Relaxed structures from a DFT study of Ni on Co's site in Co (Fm-3m)

They can include metastable forms and reference structures, such as a clean host or a free molecule. Learned potentials proposed many of the starting structures, and made any amorphous part.

A periodic cell (Co107Ni, net moment 182.3 μB), relaxed in RPBE:
108
Lattice="0 -10.6665 0 -10.6665 0 0 0 0 -10.6665" pbc="T T T"
Co -5.333 -8.889 -10.665
Co 0 -3.555 -10.665
Co -5.333 -10.665 -8.889
Co -7.112 -8.889 -8.889
Co -3.555 -8.889 -8.889
Ni 0 -8.889 -8.889
Co -8.887 -7.109 -8.889
Co -5.333 -7.112 -8.889
Co -1.78 -7.109 -8.889
Co -7.112 -5.335 -8.889
Co -3.554 -5.335 -8.889
Co 0 -5.334 -8.889
Co -8.89 -3.555 -8.889
Co -5.333 -3.555 -8.889
Co -1.777 -3.555 -8.889
Co -7.112 -1.776 -8.889
Co -3.554 -1.776 -8.889
Co 0 -1.777 -8.889
Co -8.887 -0.002 -8.889
Co -1.78 -0.002 -8.889
Co -8.887 -8.889 -7.109
Co -5.333 -8.889 -7.112
Co -1.78 -8.889 -7.109
Co -7.11 -7.11 -7.11
Co -3.557 -7.11 -7.11
Co 0 -7.109 -7.109
Co -8.888 -5.332 -7.11
Co -5.333 -5.334 -7.111
Co -1.778 -5.332 -7.11
Co -7.111 -3.555 -7.111
Co -3.555 -3.555 -7.111
Co 0 -3.555 -7.112
Co -8.888 -1.779 -7.11
Co -5.333 -1.777 -7.111
Co -1.778 -1.779 -7.11
Co -7.11 -0.001 -7.11
Co -3.557 -0.001 -7.11
Co 0 -0.002 -7.109
Co -7.112 -8.889 -5.335
Co -3.554 -8.889 -5.335
Co 0 -8.889 -5.334
Co -8.888 -7.11 -5.332
Co -5.333 -7.111 -5.334
Co -1.778 -7.11 -5.332
Co -7.111 -5.333 -5.333
Co -3.555 -5.333 -5.333
Co 0 -5.335 -5.335
Co -8.888 -3.555 -5.334
Co -5.333 -3.555 -5.334
Co -1.778 -3.555 -5.334
Co -7.111 -1.778 -5.333
Co -3.555 -1.778 -5.333
Co 0 -1.776 -5.335
Co -8.888 -0.001 -5.332
Co -5.333 0 -5.334
Co -1.778 -0.001 -5.332
Co 0 -10.665 -3.555
Co -8.89 -8.889 -3.555
Co -5.333 -8.889 -3.555
Co -1.777 -8.889 -3.555
Co -7.111 -7.111 -3.555
Co -3.555 -7.111 -3.555
Co 0 -7.112 -3.555
Co -8.888 -5.334 -3.555
Co -5.333 -5.334 -3.555
Co -1.778 -5.334 -3.555
Co -7.112 -3.555 -3.555
Co -3.555 -3.555 -3.555
Co 0 -3.555 -3.555
Co -8.888 -1.777 -3.555
Co -5.333 -1.777 -3.555
Co -1.778 -1.777 -3.555
Co -7.111 0 -3.555
Co -3.555 0 -3.555
Co -7.112 -8.889 -1.776
Co -3.554 -8.889 -1.776
Co 0 -8.889 -1.777
Co -8.888 -7.11 -1.779
Co -5.333 -7.111 -1.777
Co -1.778 -7.11 -1.779
Co -7.111 -5.333 -1.778
Co -3.555 -5.333 -1.778
Co 0 -5.335 -1.776
Co -8.888 -3.555 -1.777
Co -5.333 -3.555 -1.777
Co -1.778 -3.555 -1.777
Co -7.111 -1.778 -1.778
Co -3.555 -1.778 -1.778
Co 0 -1.776 -1.776
Co -8.888 -0.001 -1.779
Co -5.333 0 -1.777
Co -1.778 -0.001 -1.779
Co -8.887 -8.889 -0.002
Co -1.78 -8.889 -0.002
Co -7.11 -7.11 -0.001
Co -3.557 -7.11 -0.001
Co 0 -7.109 -0.002
Co -8.888 -5.332 -0.001
Co -5.333 -5.334 0
Co -1.778 -5.332 -0.001
Co -7.111 -3.555 0
Co -3.555 -3.555 0
Co -8.888 -1.779 -0.001
Co -5.333 -1.777 0
Co -1.778 -1.779 -0.001
Co -7.11 -0.001 -0.001
Co -3.557 -0.001 -0.001
Co 0 -0.002 -0.002

A periodic cell (Co107Ni, net moment 173.2 μB), relaxed in PBEsol:
108
Lattice="0 -10.3999 0 -10.3999 0 0 0 0 -10.3999" pbc="T T T"
Co -5.2 -8.667 -10.399
Co 0 -3.467 -10.399
Co -5.2 -10.399 -8.667
Co -6.933 -8.667 -8.667
Co -3.467 -8.667 -8.667
Ni 0 -8.667 -8.667
Co -8.664 -6.931 -8.667
Co -5.2 -6.935 -8.667
Co -1.736 -6.931 -8.667
Co -6.934 -5.201 -8.667
Co -3.466 -5.201 -8.667
Co 0 -5.2 -8.667
Co -8.668 -3.467 -8.667
Co -5.2 -3.467 -8.667
Co -1.732 -3.467 -8.667
Co -6.934 -1.732 -8.667
Co -3.466 -1.732 -8.667
Co 0 -1.733 -8.667
Co -8.664 -0.002 -8.667
Co -1.736 -0.002 -8.667
Co -8.664 -8.667 -6.931
Co -5.2 -8.667 -6.935
Co -1.736 -8.667 -6.931
Co -6.932 -6.933 -6.933
Co -3.468 -6.933 -6.933
Co 0 -6.931 -6.931
Co -8.666 -5.199 -6.933
Co -5.2 -5.2 -6.933
Co -1.734 -5.199 -6.933
Co -6.933 -3.467 -6.933
Co -3.467 -3.467 -6.933
Co 0 -3.467 -6.935
Co -8.666 -1.734 -6.933
Co -5.2 -1.733 -6.933
Co -1.734 -1.734 -6.933
Co -6.932 0 -6.933
Co -3.468 0 -6.933
Co 0 -0.002 -6.931
Co -6.934 -8.667 -5.201
Co -3.466 -8.667 -5.201
Co 0 -8.667 -5.2
Co -8.666 -6.933 -5.199
Co -5.2 -6.933 -5.2
Co -1.734 -6.933 -5.199
Co -6.933 -5.2 -5.2
Co -3.466 -5.2 -5.2
Co 0 -5.201 -5.201
Co -8.666 -3.467 -5.2
Co -5.2 -3.467 -5.202
Co -1.733 -3.467 -5.2
Co -6.933 -1.733 -5.2
Co -3.466 -1.733 -5.2
Co 0 -1.732 -5.201
Co -8.666 0 -5.199
Co -5.2 0 -5.2
Co -1.734 0 -5.199
Co 0 -10.399 -3.467
Co -8.668 -8.667 -3.467
Co -5.2 -8.667 -3.467
Co -1.732 -8.667 -3.467
Co -6.933 -6.933 -3.467
Co -3.467 -6.933 -3.467
Co 0 -6.935 -3.467
Co -8.666 -5.2 -3.467
Co -5.2 -5.202 -3.467
Co -1.733 -5.2 -3.467
Co -6.935 -3.467 -3.467
Co -3.465 -3.467 -3.467
Co 0 -3.467 -3.467
Co -8.666 -1.733 -3.467
Co -5.2 -1.732 -3.467
Co -1.733 -1.733 -3.467
Co -6.933 0 -3.467
Co -3.467 0 -3.467
Co -6.934 -8.667 -1.732
Co -3.466 -8.667 -1.732
Co 0 -8.667 -1.733
Co -8.666 -6.933 -1.734
Co -5.2 -6.933 -1.733
Co -1.734 -6.933 -1.734
Co -6.933 -5.2 -1.733
Co -3.466 -5.2 -1.733
Co 0 -5.201 -1.732
Co -8.666 -3.467 -1.733
Co -5.2 -3.467 -1.732
Co -1.733 -3.467 -1.733
Co -6.933 -1.733 -1.733
Co -3.466 -1.733 -1.733
Co 0 -1.732 -1.732
Co -8.666 0 -1.734
Co -5.2 0 -1.733
Co -1.734 0 -1.734
Co -8.664 -8.667 -0.002
Co -1.736 -8.667 -0.002
Co -6.932 -6.933 0
Co -3.468 -6.933 0
Co 0 -6.931 -0.002
Co -8.666 -5.199 0
Co -5.2 -5.2 0
Co -1.734 -5.199 0
Co -6.933 -3.467 0
Co -3.467 -3.467 0
Co -8.666 -1.734 0
Co -5.2 -1.733 0
Co -1.734 -1.734 0
Co -6.932 0 0
Co -3.468 0 0
Co 0 -0.002 -0.002
